Relaxed structures from a DFT study of these cases:
- the reaction [CH3O3S]* + MoO2Cl2 → Cl* + [CH3O3S]MoO2Cl at a full inhibitor layer of methanesulfonic acid (bound by MeSO3H + OH* → CH3SO3* + H2O; 3.4 per nm²), less one molecule per cell, on amorphous SiO2 with 4.1 OH per nm²
- MoO2Cl2 adsorbed on a full inhibitor layer of methanesulfonic acid (bound by MeSO3H + OH* → CH3SO3* + H2O; 3.4 per nm²) on amorphous SiO2 with 4.1 OH per nm²
- the reaction O-H* + MoO2Cl2 → O-MoO2Cl* + HCl at a full inhibitor layer of methanesulfonic acid (bound by MeSO3H + OH* → CH3SO3* + H2O; 3.4 per nm²), less one molecule per cell, on amorphous SiO2 with 4.1 OH per nm²
- MoO2Cl2 adsorbed on a full inhibitor layer of methanesulfonic acid (bound by MeSO3H + OH* → CH3SO3* + H2O; 3.4 per nm²), less one molecule per cell, on amorphous SiO2 with 4.1 OH per nm²
- the reaction O-H* + MoO2Cl2 → O-MoO2Cl* + HCl at a full inhibitor layer of methanesulfonic acid (bound by MeSO3H + OH* → CH3SO3* + H2O; 3.4 per nm²) on amorphous SiO2 with 4.1 OH per nm²
- the reaction [CH3O3S]* + MoO2Cl2 → Cl* + [CH3O3S]MoO2Cl at a full inhibitor layer of methanesulfonic acid (bound by MeSO3H + OH* → CH3SO3* + H2O; 3.4 per nm²) on amorphous SiO2 with 4.1 OH per nm²

They can include metastable forms and reference structures, such as a clean host or a free molecule. Learned potentials proposed many of the starting structures, and made any amorphous part.

A slab (C5Cl2H22MoO72S5Si29), relaxed in r2SCAN+rVV10 with the first 34 atoms held:
136
Lattice="12.0481 0 0 -0.1842 12.0409 0 0 0 27.5" pbc="T T F"
H 6.495 8.504 6
H 1.397 2.37 6.221
H 5.891 4.253 6.189
H 11.44 11.547 6.235
O 0.269 11.591 6.618
O 0.771 2.226 6.933
O 8.161 3.645 7.092
H 10.633 4.226 7.212
Si 6.606 3.958 7.436
Si 6.571 8.685 7.449
Si 0.771 0.764 7.654
O 7.192 10.182 7.743
H 2.94 4.14 7.884
Si 9.444 3.98 8.027
O 5.941 2.668 8.148
O 7.549 7.546 8.092
O 5.076 8.57 8.086
O 2.237 0.405 8.21
O 6.488 5.182 8.481
O 9.145 0.083 8.704
O 11.695 0.874 8.784
O 9.067 5.368 8.81
O 3.884 10.753 8.875
O 9.703 2.679 8.951
Si 7.654 6.183 8.968
Si 7.948 10.878 9
Si 3.326 0.06 9.347
Si 10.2 1.178 9.301
Si 4.285 9.267 9.312
O 8.806 9.659 9.647
O 2.968 8.441 9.835
O 6.863 11.426 10.101
O 5.329 9.28 10.562
O 2.308 11.819 10.685
Si 3.016 4.299 9.328
O 3.069 5.895 9.443
O 4.477 1.156 9.658
Si 5.358 2.51 9.656
O 4.371 3.73 9.998
O 1.792 3.633 10.158
O 7.332 6.433 10.527
Si 2.873 7.017 10.555
O 6.547 2.637 10.757
O 10.311 1.089 10.909
O 1.407 6.776 11.204
Si 9.194 9.475 11.22
O 11.715 3.253 11.539
O 10.67 10.021 11.499
O 4.132 7.032 11.591
Si 1.281 3.315 11.665
O 9.022 7.958 11.744
Si 7.097 11.476 11.711
O 9.032 3.161 11.806
Si 10.445 2.345 11.936
Si 4.976 8.402 11.928
Si 7.579 2.451 11.984
Si 7.683 7.07 11.963
Si 1.99 0.294 12.132
O 7.891 0.872 12.083
O 8.173 10.36 12.095
O 1.968 1.937 12.21
O 0.286 11.86 12.301
O 6.424 7.952 12.482
O 1.623 4.593 12.646
Si 1.107 6.145 12.662
O 5.857 11.261 12.735
Si 11.412 10.648 12.791
O 3.988 9.249 12.878
O 7.97 5.913 13.056
O 11.6 6.249 13.157
O 2.728 11.58 13.224
O 0.265 9.419 13.325
O 10.756 1.819 13.429
O 6.981 2.857 13.442
H 5.261 5.329 13.652
O 1.863 7.171 13.678
O 10.336 11.272 13.867
Si 3.329 10.265 13.962
Si 1.122 8.483 14.332
Si 5.865 11.351 14.371
Si 10.198 0.715 14.466
Si 8.474 5.631 14.561
O 9.047 4.126 14.713
C 4.84 5.289 14.656
H 3.822 5.681 14.651
Si 11.258 6.53 14.735
O 6.135 0.836 14.838
O 8.682 1.157 14.757
Si 7.288 1.959 14.776
O 2.282 9.441 14.893
O 7.114 10.444 14.916
O 4.496 10.762 14.948
O 9.684 6.633 14.974
H 4.872 4.286 15.077
O 5.662 7.701 15.172
O -0.022 7.84 15.305
O 11.947 5.198 15.43
O 0.902 12.03 15.366
H 9.585 3.942 15.509
O 7.227 5.839 15.61
H 1.184 2.85 15.712
S 5.737 6.377 15.707
O 10.937 0.855 15.933
O 7.086 2.863 16.134
H 10.952 10.08 16.08
O 8.37 8.84 16.209
H 2.203 4.155 16.42
S 7.714 10.1 16.359
S 0.175 0.102 16.474
C 1.356 3.489 16.578
O 2.427 6.897 16.649
S -0.055 4.491 16.836
O 8.484 11.233 16.778
O 10.778 3.727 16.938
C 11.438 10.56 16.926
O 4.798 2.968 17.014
H 5.631 9.2 16.964
O 5.363 6.154 17.071
H 0.265 9.996 17.246
S 6.117 2.545 17.38
C 6.295 9.95 17.384
H 1.496 2.881 17.468
H 5.823 10.928 17.471
O 0.582 0.79 17.655
H 10.734 10.685 17.743
O 6.332 1.198 17.81
O 0.214 5.457 17.864
H 6.704 4.671 18.17
Mo 2.54 7.052 18.325
H 6.671 9.629 18.355
C 6.824 3.656 18.542
O 3.795 8.123 18.604
H 7.868 3.383 18.68
Cl 0.773 8.131 19.222
Cl 3.085 5.123 19.358
H 6.262 3.518 19.464

A slab (C5Cl2H22MoO72S5Si29), relaxed in r2SCAN+rVV10 with the first 34 atoms held:
136
Lattice="12.0481 0 0 -0.1842 12.0409 0 0 0 27.5" pbc="T T F"
H 6.495 8.504 6
H 1.397 2.37 6.221
H 5.891 4.253 6.189
H 11.44 11.547 6.235
O 0.269 11.591 6.618
O 0.771 2.226 6.933
O 8.161 3.645 7.092
H 10.633 4.226 7.212
Si 6.606 3.958 7.436
Si 6.571 8.685 7.449
Si 0.771 0.764 7.654
O 7.192 10.182 7.743
H 2.94 4.14 7.884
Si 9.444 3.98 8.027
O 5.941 2.668 8.148
O 7.549 7.546 8.092
O 5.076 8.57 8.086
O 2.237 0.405 8.21
O 6.488 5.182 8.481
O 9.145 0.083 8.704
O 11.695 0.874 8.784
O 9.067 5.368 8.81
O 3.884 10.753 8.875
O 9.703 2.679 8.951
Si 7.654 6.183 8.968
Si 7.948 10.878 9
Si 3.326 0.06 9.347
Si 10.2 1.178 9.301
Si 4.285 9.267 9.312
O 8.806 9.659 9.647
O 2.968 8.441 9.835
O 6.863 11.426 10.101
O 5.329 9.28 10.562
O 2.308 11.819 10.685
Si 3.011 4.294 9.332
O 3.018 5.89 9.469
O 4.474 1.162 9.657
Si 5.358 2.514 9.655
O 4.379 3.743 9.993
O 1.802 3.592 10.155
O 7.322 6.435 10.524
Si 2.851 7.023 10.576
O 6.554 2.631 10.751
O 10.332 1.102 10.906
Si 9.196 9.479 11.223
O 1.401 6.783 11.275
O 10.669 10.015 11.533
O 11.738 3.273 11.563
O 4.128 7.035 11.593
Si 1.308 3.299 11.674
O 9.023 7.957 11.731
Si 7.103 11.488 11.71
O 9.043 3.173 11.799
Si 10.461 2.359 11.934
Si 7.675 7.088 11.949
Si 4.973 8.405 11.924
Si 7.594 2.452 11.972
Si 2.002 0.275 12.143
O 7.922 0.875 12.075
O 8.164 10.357 12.094
O 1.971 1.913 12.219
O 0.309 11.812 12.321
O 6.424 7.97 12.477
O 1.718 4.57 12.64
Si 1.172 6.106 12.736
O 5.859 11.307 12.735
Si 11.41 10.63 12.835
O 4.002 9.248 12.889
O 7.935 5.941 13.058
O 2.768 11.572 13.218
O 10.759 1.819 13.418
O 6.981 2.85 13.425
O 11.708 6.086 13.352
O 0.223 9.377 13.393
H 5.325 5.301 13.711
O 1.92 7.175 13.715
O 10.342 11.284 13.899
Si 3.356 10.266 13.976
Si 1.143 8.468 14.371
Si 5.887 11.382 14.37
Si 10.217 0.737 14.484
Si 8.481 5.711 14.549
O 8.999 4.197 14.705
C 4.883 5.327 14.706
H 3.859 5.698 14.665
O 8.71 1.213 14.794
Si 7.301 1.991 14.778
O 6.16 0.855 14.878
Si 11.281 6.49 14.879
O 9.693 6.712 14.923
O 2.299 9.449 14.905
O 7.177 10.501 14.867
O 4.534 10.762 14.954
O 5.631 7.799 15.123
O 1.119 0.029 15.203
H 4.924 4.36 15.205
O 0.065 7.786 15.393
H 9.393 3.974 15.577
O 7.24 5.986 15.634
S 5.766 6.493 15.674
O 11.711 5.186 15.818
O 11.021 0.936 15.915
O 7.088 2.957 16.091
O 8.358 8.8 16.108
S 7.858 10.128 16.26
H 11.177 10.193 16.347
S 0.334 0.278 16.379
O 8.782 11.177 16.58
O 2.704 6.368 16.656
H 5.755 9.488 17.033
O 10.137 3.873 17.123
O 5.399 6.33 17.08
C 11.705 10.788 17.088
O 4.928 3.126 17.219
S 11.166 4.879 17.28
O 0.858 1.118 17.408
S 6.267 2.675 17.442
C 6.524 10.166 17.387
H 0.578 10.299 17.404
H 0.736 3.206 17.515
H 6.161 11.188 17.475
O 3.952 8.592 17.7
O 6.506 1.327 17.858
H 1.344 4.851 17.924
O 10.811 6.11 17.912
H 11.057 10.993 17.935
C 0.522 4.149 18.013
H 6.991 4.792 18.144
Mo 3.376 7.054 18.052
H 6.927 9.828 18.341
H 8.167 3.486 18.53
C 7.121 3.776 18.509
H 0.267 3.977 19.057
Cl 1.517 7.544 19.249
H 6.655 3.665 19.486
Cl 4.34 5.782 19.705

A slab (C5Cl2H22MoO72S5Si29), relaxed in r2SCAN+rVV10 with the first 34 atoms held:
136
Lattice="12.0481 0 0 -0.1842 12.0409 0 0 0 27.5" pbc="T T F"
H 6.495 8.504 6
H 1.397 2.37 6.221
H 5.891 4.253 6.189
H 11.44 11.547 6.235
O 0.269 11.591 6.618
O 0.771 2.226 6.933
O 8.161 3.645 7.092
H 10.633 4.226 7.212
Si 6.606 3.958 7.436
Si 6.571 8.685 7.449
Si 0.771 0.764 7.654
O 7.192 10.182 7.743
H 2.94 4.14 7.884
Si 9.444 3.98 8.027
O 5.941 2.668 8.148
O 7.549 7.546 8.092
O 5.076 8.57 8.086
O 2.237 0.405 8.21
O 6.488 5.182 8.481
O 9.145 0.083 8.704
O 11.695 0.874 8.784
O 9.067 5.368 8.81
O 3.884 10.753 8.875
O 9.703 2.679 8.951
Si 7.654 6.183 8.968
Si 7.948 10.878 9
Si 3.326 0.06 9.347
Si 10.2 1.178 9.301
Si 4.285 9.267 9.312
O 8.806 9.659 9.647
O 2.968 8.441 9.835
O 6.863 11.426 10.101
O 5.329 9.28 10.562
O 2.308 11.819 10.685
Si 3.006 4.297 9.332
O 3.011 5.892 9.473
O 4.473 1.162 9.658
Si 5.356 2.516 9.657
O 4.374 3.744 9.992
O 1.794 3.602 10.156
O 7.32 6.442 10.523
Si 2.854 7.026 10.58
O 6.545 2.639 10.761
O 10.329 1.1 10.906
Si 9.195 9.477 11.221
O 1.409 6.8 11.29
O 10.669 10.02 11.509
O 11.73 3.274 11.564
O 4.134 7.034 11.592
Si 1.299 3.308 11.675
O 9.021 7.957 11.737
Si 7.103 11.483 11.71
O 9.04 3.17 11.8
Si 10.456 2.356 11.934
Si 4.977 8.404 11.926
Si 7.591 2.452 11.978
Si 7.676 7.08 11.955
Si 2 0.286 12.137
O 7.914 0.874 12.067
O 8.169 10.357 12.095
O 1.97 1.924 12.215
O 0.305 11.827 12.308
O 6.422 7.96 12.492
O 1.699 4.577 12.646
Si 1.164 6.117 12.743
O 5.865 11.29 12.74
Si 11.422 10.627 12.806
O 3.997 9.248 12.884
O 7.95 5.918 13.044
O 2.767 11.588 13.213
O 11.689 6.126 13.328
O 0.257 9.372 13.321
O 10.759 1.806 13.415
O 6.998 2.838 13.444
H 5.245 5.267 13.726
O 1.914 7.161 13.752
O 10.36 11.258 13.89
Si 3.347 10.275 13.961
Si 1.135 8.485 14.351
Si 5.885 11.36 14.376
Si 10.225 0.71 14.468
Si 8.494 5.679 14.538
O 9.066 4.181 14.695
C 4.86 5.235 14.745
O 8.704 1.138 14.763
Si 7.318 1.952 14.781
H 3.829 5.591 14.769
O 6.159 0.835 14.879
Si 11.265 6.53 14.858
O 9.675 6.718 14.919
O 2.283 9.471 14.888
O 7.143 10.448 14.893
O 4.519 10.758 14.951
O 1.093 0.022 15.219
H 4.938 4.245 15.191
O 5.591 7.694 15.223
O 0.026 7.846 15.363
H 9.469 3.97 15.564
O 7.246 5.895 15.609
S 5.763 6.372 15.73
O 11.765 5.248 15.788
O 10.985 0.917 15.917
O 7.164 2.895 16.115
O 8.243 8.735 16.199
S 7.756 10.069 16.322
S 0.322 0.318 16.395
H 11.188 10.228 16.462
O 8.672 11.111 16.68
H 5.621 9.416 17.015
O 10.29 3.887 17.148
O 5.442 6.128 17.118
O 4.971 2.997 17.188
C 11.711 10.859 17.177
S 11.272 4.939 17.273
O 0.843 1.222 17.368
S 6.314 2.584 17.448
H 1.007 3.422 17.435
C 6.361 10.121 17.388
H 5.983 11.141 17.43
Cl 2.907 7.678 17.499
H 0.585 10.387 17.515
O 6.58 1.24 17.861
H 1.445 5.105 17.934
O 10.882 6.165 17.894
C 0.699 4.314 17.975
H 11.059 11.096 18.014
H 7.039 4.706 18.141
H 6.731 9.821 18.368
C 7.123 3.697 18.537
H 8.162 3.388 18.625
H 0.466 4.062 19.008
Mo 4.232 6.738 19.129
O 3.947 5.091 19.261
H 6.602 3.618 19.49
Cl 6.388 7.251 19.69
O 3.453 7.388 20.461

A slab (C5H22O70S5Si29), relaxed in r2SCAN+rVV10 with the first 34 atoms held:
131
Lattice="12.0481 0 0 -0.1842 12.0409 0 0 0 27.5" pbc="T T F"
H 6.495 8.504 6
H 1.397 2.37 6.221
H 5.891 4.253 6.189
H 11.44 11.547 6.235
O 0.269 11.591 6.618
O 0.771 2.226 6.933
O 8.161 3.645 7.092
H 10.633 4.226 7.212
Si 6.606 3.958 7.436
Si 6.571 8.685 7.449
Si 0.771 0.764 7.654
O 7.192 10.182 7.743
H 2.94 4.14 7.884
Si 9.444 3.98 8.027
O 5.941 2.668 8.148
O 7.549 7.546 8.092
O 5.076 8.57 8.086
O 2.237 0.405 8.21
O 6.488 5.182 8.481
O 9.145 0.083 8.704
O 11.695 0.874 8.784
O 9.067 5.368 8.81
O 3.884 10.753 8.875
O 9.703 2.679 8.951
Si 7.654 6.183 8.968
Si 7.948 10.878 9
Si 3.326 0.06 9.347
Si 10.2 1.178 9.301
Si 4.285 9.267 9.312
O 8.806 9.659 9.647
O 2.968 8.441 9.835
O 6.863 11.426 10.101
O 5.329 9.28 10.562
O 2.308 11.819 10.685
Si 3.009 4.296 9.331
O 3.02 5.891 9.468
O 4.473 1.162 9.658
Si 5.357 2.514 9.656
O 4.376 3.742 9.993
O 1.797 3.601 10.156
O 7.328 6.435 10.525
Si 2.859 7.024 10.576
O 6.548 2.634 10.757
O 10.328 1.1 10.906
Si 9.194 9.475 11.222
O 1.41 6.795 11.276
O 10.667 10.021 11.515
O 11.731 3.272 11.56
O 4.135 7.033 11.592
Si 1.3 3.304 11.673
O 9.027 7.955 11.735
Si 7.102 11.483 11.71
O 9.038 3.17 11.8
Si 10.455 2.358 11.932
Si 4.981 8.401 11.926
Si 7.589 2.451 11.977
Si 7.682 7.077 11.957
Si 1.997 0.283 12.137
O 7.914 0.873 12.072
O 8.167 10.356 12.095
O 1.97 1.921 12.218
O 0.3 11.831 12.31
O 6.431 7.966 12.477
O 1.694 4.575 12.645
Si 1.161 6.116 12.728
O 5.864 11.292 12.741
Si 11.414 10.635 12.811
O 4 9.247 12.883
O 7.955 5.924 13.054
O 2.755 11.576 13.217
O 11.684 6.133 13.307
O 0.251 9.385 13.34
O 10.757 1.814 13.416
O 6.987 2.843 13.437
O 1.909 7.161 13.738
H 5.283 5.238 13.778
O 10.347 11.269 13.89
Si 3.349 10.266 13.964
Si 1.135 8.482 14.348
Si 5.881 11.365 14.377
Si 10.213 0.722 14.467
Si 8.479 5.682 14.557
O 9.052 4.178 14.698
H 3.842 5.641 14.749
O 8.698 1.165 14.771
Si 7.303 1.966 14.779
C 4.864 5.265 14.784
Si 11.268 6.52 14.841
O 6.153 0.84 14.88
O 9.684 6.702 14.935
O 2.294 9.449 14.897
O 7.143 10.461 14.899
O 4.516 10.761 14.953
O 5.649 7.72 15.145
O 0.894 12.031 15.231
H 4.903 4.295 15.273
O 0.036 7.828 15.363
H 9.467 3.968 15.56
O 7.255 5.903 15.633
O 11.789 5.227 15.749
S 5.764 6.429 15.753
O 10.981 0.916 15.918
O 7.12 2.913 16.107
O 8.352 8.794 16.161
S 7.777 10.09 16.316
S 0.288 0.262 16.399
H 11.114 10.184 16.375
O 8.625 11.178 16.703
H 5.679 9.301 16.993
O 10.329 3.886 17.145
O 5.424 6.284 17.134
C 11.63 10.787 17.12
O 4.951 2.97 17.242
H 1.059 3.328 17.231
S 11.358 4.894 17.242
O 0.812 1.113 17.418
C 6.386 10.025 17.389
S 6.313 2.593 17.459
H 0.489 10.292 17.463
H 5.965 11.026 17.477
C 0.794 4.187 17.843
H 1.562 4.957 17.835
O 6.622 1.26 17.879
O 11.058 6.112 17.927
H 10.962 11.01 17.947
H 6.902 4.753 18.144
H 6.779 9.699 18.351
H 8.176 3.531 18.518
C 7.111 3.75 18.512
H 0.587 3.857 18.86
H 6.673 3.606 19.499

A slab (C5H22O70S5Si29), relaxed in r2SCAN+rVV10 with the first 34 atoms held:
131
Lattice="12.0481 0 0 -0.1842 12.0409 0 0 0 27.5" pbc="T T F"
H 6.495 8.504 6
H 1.397 2.37 6.221
H 5.891 4.253 6.189
H 11.44 11.547 6.235
O 0.269 11.591 6.618
O 0.771 2.226 6.933
O 8.161 3.645 7.092
H 10.633 4.226 7.212
Si 6.606 3.958 7.436
Si 6.571 8.685 7.449
Si 0.771 0.764 7.654
O 7.192 10.182 7.743
H 2.94 4.14 7.884
Si 9.444 3.98 8.027
O 5.941 2.668 8.148
O 7.549 7.546 8.092
O 5.076 8.57 8.086
O 2.237 0.405 8.21
O 6.488 5.182 8.481
O 9.145 0.083 8.704
O 11.695 0.874 8.784
O 9.067 5.368 8.81
O 3.884 10.753 8.875
O 9.703 2.679 8.951
Si 7.654 6.183 8.968
Si 7.948 10.878 9
Si 3.326 0.06 9.347
Si 10.2 1.178 9.301
Si 4.285 9.267 9.312
O 8.806 9.659 9.647
O 2.968 8.441 9.835
O 6.863 11.426 10.101
O 5.329 9.28 10.562
O 2.308 11.819 10.685
Si 3.004 4.291 9.33
O 3.021 5.887 9.463
O 4.476 1.159 9.658
Si 5.355 2.516 9.656
O 4.372 3.74 9.993
O 1.792 3.581 10.141
O 7.329 6.435 10.525
Si 2.849 7.021 10.569
O 6.546 2.64 10.759
O 10.335 1.104 10.907
Si 9.203 9.48 11.22
O 1.393 6.778 11.252
O 10.677 10.02 11.521
O 11.743 3.277 11.584
O 4.126 7.035 11.587
Si 1.317 3.305 11.673
O 9.027 7.961 11.733
Si 7.108 11.485 11.71
O 9.043 3.177 11.781
Si 10.46 2.365 11.931
Si 4.973 8.401 11.923
Si 7.595 2.461 11.972
Si 7.681 7.087 11.952
Si 2.002 0.282 12.141
O 7.907 0.881 12.077
O 8.181 10.367 12.094
O 1.978 1.916 12.21
O 0.31 11.816 12.337
O 6.427 7.969 12.472
O 1.759 4.585 12.602
Si 1.207 6.114 12.726
O 5.876 11.276 12.745
Si 11.402 10.634 12.831
O 4.005 9.253 12.886
O 7.962 5.942 13.057
O 2.765 11.582 13.222
O 10.722 1.819 13.42
O 7.012 2.866 13.439
O 11.753 6.06 13.374
O 0.188 9.379 13.417
H 5.406 5.279 13.697
O 1.939 7.24 13.65
O 10.325 11.278 13.893
Si 3.353 10.27 13.967
Si 1.149 8.48 14.358
Si 5.884 11.364 14.377
Si 10.197 0.728 14.473
Si 8.518 5.7 14.546
H 3.919 5.658 14.622
O 9.089 4.185 14.673
C 4.939 5.283 14.68
O 8.682 1.165 14.795
Si 7.292 1.97 14.775
O 6.138 0.849 14.852
Si 11.307 6.484 14.887
O 9.723 6.72 14.918
O 2.291 9.469 14.903
O 7.15 10.476 14.929
O 4.524 10.757 14.958
H 4.946 4.3 15.145
O 5.716 7.721 15.149
O 0.634 3.152 15.248
H 9.884 4.062 15.204
O 1.078 0.006 15.29
O 0.116 7.759 15.407
O 1.923 5.231 15.621
O 7.304 5.885 15.635
S 5.8 6.409 15.716
O 10.941 0.892 15.939
O 11.542 5.2 15.931
S 0.861 4.344 15.996
O 7.082 2.91 16.11
O 8.365 8.836 16.223
H 11.057 10.161 16.265
S 0.242 0.226 16.435
S 7.741 10.112 16.364
O 8.539 11.22 16.798
H 5.64 9.257 16.955
O 5.426 6.227 17.085
C 11.559 10.714 17.056
O 4.861 2.95 17.153
S 6.216 2.579 17.418
C 6.314 9.993 17.385
H 0.408 10.192 17.387
O 0.711 1.02 17.525
H 5.863 10.981 17.469
C 0.952 4.017 17.715
O 6.517 1.249 17.854
H 1.856 3.422 17.851
H 10.872 10.892 17.879
H 0.085 3.434 18.013
H 6.785 4.738 18.126
H 1.022 4.97 18.234
H 6.681 9.665 18.357
C 6.96 3.737 18.512
H 8.017 3.499 18.591
H 6.464 3.603 19.471

A slab (C5Cl2H22MoO72S5Si29), relaxed in r2SCAN+rVV10 with the first 34 atoms held:
136
Lattice="12.0481 0 0 -0.1842 12.0409 0 0 0 27.5" pbc="T T F"
H 6.495 8.504 6
H 1.397 2.37 6.221
H 5.891 4.253 6.189
H 11.44 11.547 6.235
O 0.269 11.591 6.618
O 0.771 2.226 6.933
O 8.161 3.645 7.092
H 10.633 4.226 7.212
Si 6.606 3.958 7.436
Si 6.571 8.685 7.449
Si 0.771 0.764 7.654
O 7.192 10.182 7.743
H 2.94 4.14 7.884
Si 9.444 3.98 8.027
O 5.941 2.668 8.148
O 7.549 7.546 8.092
O 5.076 8.57 8.086
O 2.237 0.405 8.21
O 6.488 5.182 8.481
O 9.145 0.083 8.704
O 11.695 0.874 8.784
O 9.067 5.368 8.81
O 3.884 10.753 8.875
O 9.703 2.679 8.951
Si 7.654 6.183 8.968
Si 7.948 10.878 9
Si 3.326 0.06 9.347
Si 10.2 1.178 9.301
Si 4.285 9.267 9.312
O 8.806 9.659 9.647
O 2.968 8.441 9.835
O 6.863 11.426 10.101
O 5.329 9.28 10.562
O 2.308 11.819 10.685
Si 3.017 4.292 9.329
O 3.035 5.89 9.449
O 4.478 1.158 9.656
Si 5.36 2.511 9.658
O 4.385 3.742 9.994
O 1.806 3.596 10.148
O 7.293 6.447 10.512
Si 2.846 7.016 10.557
O 6.554 2.617 10.764
O 10.303 1.105 10.912
O 1.384 6.783 11.224
Si 9.21 9.475 11.221
O 11.724 3.286 11.512
O 4.123 7.027 11.578
O 10.664 10.034 11.566
Si 1.297 3.311 11.667
O 9.005 7.953 11.72
Si 7.099 11.45 11.708
Si 10.466 2.369 11.932
O 9.019 3.145 11.862
Si 7.66 7.077 11.937
Si 4.959 8.401 11.916
Si 7.563 2.432 12.011
Si 1.991 0.283 12.142
O 7.851 0.847 12.14
O 8.19 10.355 12.097
O 1.957 1.921 12.203
O 0.296 11.826 12.329
O 6.398 7.942 12.505
O 1.698 4.598 12.61
Si 1.145 6.132 12.695
O 5.87 11.101 12.709
O 3.979 9.203 12.91
Si 11.358 10.694 12.88
O 7.959 5.903 13.013
O 2.759 11.557 13.204
O 11.672 6.111 13.287
O 10.828 1.874 13.415
O 6.93 2.835 13.463
O 0.121 9.435 13.494
O 1.87 7.236 13.65
H 4.716 6.144 13.875
O 10.281 11.404 13.914
Si 3.324 10.253 13.973
Si 5.945 11.139 14.337
H 5.507 4.621 14.417
Si 1.087 8.482 14.377
Si 10.251 0.874 14.536
Si 8.274 5.99 14.592
C 4.908 5.481 14.718
O 6.5 0.564 14.77
Si 7.273 1.957 14.797
Si 11.227 6.479 14.819
O 9.654 6.772 14.829
O 8.825 1.568 14.889
O 2.262 9.45 14.905
O 7.087 10.092 14.933
O 4.529 10.715 14.943
H 3.955 5.171 15.153
O 7.036 6.941 15.216
O 0.909 12.023 15.193
O 4.283 2.095 15.315
O 0.781 3.206 15.339
O 8.204 4.589 15.355
O 0.047 7.73 15.389
O 11.438 5.162 15.782
S 5.767 6.406 15.938
O 11.049 0.96 15.98
O 6.552 2.678 16.148
O 1.826 5.297 16.114
S 0.725 4.37 16.159
O 4.982 7.521 16.343
O 8.726 8.984 16.325
S 7.884 10.132 16.309
S 0.361 0.259 16.396
H 11.087 10.229 16.361
O 8.509 11.428 16.418
S 5.024 2.075 16.536
O 6.228 5.508 16.998
H 4.11 4.182 17.118
C 11.662 10.788 17.098
O 5.241 0.873 17.275
O 9.318 3.042 17.328
Mo 8.248 4.338 17.32
O 0.955 1.051 17.424
H 6.072 9.104 17.381
H 0.511 10.24 17.386
H 5.988 10.902 17.446
C 6.63 10.025 17.528
C 4.314 3.248 17.627
H 11.483 3.364 17.828
C 0.327 3.988 17.825
O 9.17 5.669 17.76
H 3.38 2.743 17.883
H 11.055 11.018 17.972
H 8.999 0.263 18.097
H 1.165 3.434 18.238
H 0.166 4.928 18.349
H 4.938 3.38 18.504
H 7.152 10.03 18.485
Cl 7.17 3.851 19.298
Cl 9.209 0.422 19.366

A slab (C5ClH21MoO72S5Si29), relaxed in r2SCAN+rVV10 with the first 34 atoms held:
134
Lattice="12.0481 0 0 -0.1842 12.0409 0 0 0 27.5" pbc="T T F"
H 6.495 8.504 6
H 1.397 2.37 6.221
H 5.891 4.253 6.189
H 11.44 11.547 6.235
O 0.269 11.591 6.618
O 0.771 2.226 6.933
O 8.161 3.645 7.092
H 10.633 4.226 7.212
Si 6.606 3.958 7.436
Si 6.571 8.685 7.449
Si 0.771 0.764 7.654
O 7.192 10.182 7.743
H 2.94 4.14 7.884
Si 9.444 3.98 8.027
O 5.941 2.668 8.148
O 7.549 7.546 8.092
O 5.076 8.57 8.086
O 2.237 0.405 8.21
O 6.488 5.182 8.481
O 9.145 0.083 8.704
O 11.695 0.874 8.784
O 9.067 5.368 8.81
O 3.884 10.753 8.875
O 9.703 2.679 8.951
Si 7.654 6.183 8.968
Si 7.948 10.878 9
Si 3.326 0.06 9.347
Si 10.2 1.178 9.301
Si 4.285 9.267 9.312
O 8.806 9.659 9.647
O 2.968 8.441 9.835
O 6.863 11.426 10.101
O 5.329 9.28 10.562
O 2.308 11.819 10.685
Si 3.016 4.291 9.329
O 3.036 5.89 9.447
O 4.477 1.158 9.656
Si 5.36 2.511 9.658
O 4.385 3.742 9.994
O 1.805 3.597 10.147
O 7.295 6.446 10.513
Si 2.847 7.016 10.556
O 6.552 2.617 10.764
O 10.303 1.105 10.912
O 1.384 6.783 11.222
Si 9.21 9.477 11.221
O 11.723 3.285 11.513
O 4.123 7.026 11.577
O 10.664 10.036 11.567
Si 1.296 3.311 11.667
O 9.006 7.954 11.721
Si 7.098 11.45 11.709
Si 10.463 2.369 11.932
O 9.017 3.146 11.86
Si 7.661 7.077 11.938
Si 4.959 8.4 11.916
Si 7.561 2.432 12.012
Si 1.993 0.283 12.143
O 7.851 0.847 12.14
O 8.19 10.356 12.096
O 1.958 1.921 12.202
O 0.298 11.828 12.335
O 6.398 7.941 12.505
O 1.696 4.598 12.61
Si 1.144 6.132 12.692
O 5.869 11.104 12.708
O 3.978 9.203 12.907
Si 11.358 10.696 12.882
O 7.961 5.903 13.015
O 2.76 11.558 13.207
O 11.671 6.114 13.284
O 10.821 1.874 13.415
O 6.928 2.833 13.465
O 0.12 9.436 13.496
O 1.869 7.236 13.648
H 4.727 6.142 13.862
O 10.283 11.405 13.917
Si 3.327 10.253 13.973
Si 5.951 11.133 14.338
H 5.509 4.617 14.408
Si 1.089 8.483 14.376
Si 10.243 0.874 14.538
Si 8.275 5.991 14.594
C 4.91 5.479 14.706
O 6.493 0.562 14.775
Si 7.267 1.952 14.799
Si 11.229 6.48 14.817
O 9.655 6.771 14.832
O 8.819 1.57 14.89
O 2.264 9.449 14.904
O 7.097 10.092 14.92
O 4.533 10.709 14.942
H 3.953 5.172 15.132
O 7.034 6.937 15.215
O 0.924 12.021 15.225
O 4.278 2.1 15.3
O 0.806 3.212 15.348
O 8.21 4.589 15.361
O 0.048 7.73 15.389
O 11.445 5.16 15.777
S 5.763 6.402 15.932
O 11.059 0.982 15.968
O 6.543 2.684 16.144
O 1.83 5.314 16.122
S 0.735 4.38 16.162
O 4.974 7.515 16.336
O 8.711 8.965 16.331
S 7.897 10.136 16.305
H 11.07 10.234 16.323
S 0.347 0.26 16.407
O 8.538 11.415 16.42
S 5.011 2.089 16.526
O 6.221 5.503 16.993
H 4.063 4.19 17.073
C 11.609 10.792 17.086
O 5.217 0.894 17.279
Mo 8.24 4.338 17.321
H 6.035 9.142 17.329
O 9.308 3.042 17.36
H 0.438 10.242 17.425
H 6.008 10.939 17.435
O 0.924 1.038 17.457
C 6.62 10.041 17.505
C 4.296 3.274 17.601
H 11.485 3.376 17.821
C 0.33 3.999 17.826
O 9.155 5.671 17.767
H 3.376 2.757 17.884
H 10.949 11.028 17.917
H 1.165 3.444 18.243
H 0.165 4.938 18.35
H 4.929 3.44 18.465
H 7.126 10.002 18.469
Cl 7.145 3.86 19.301
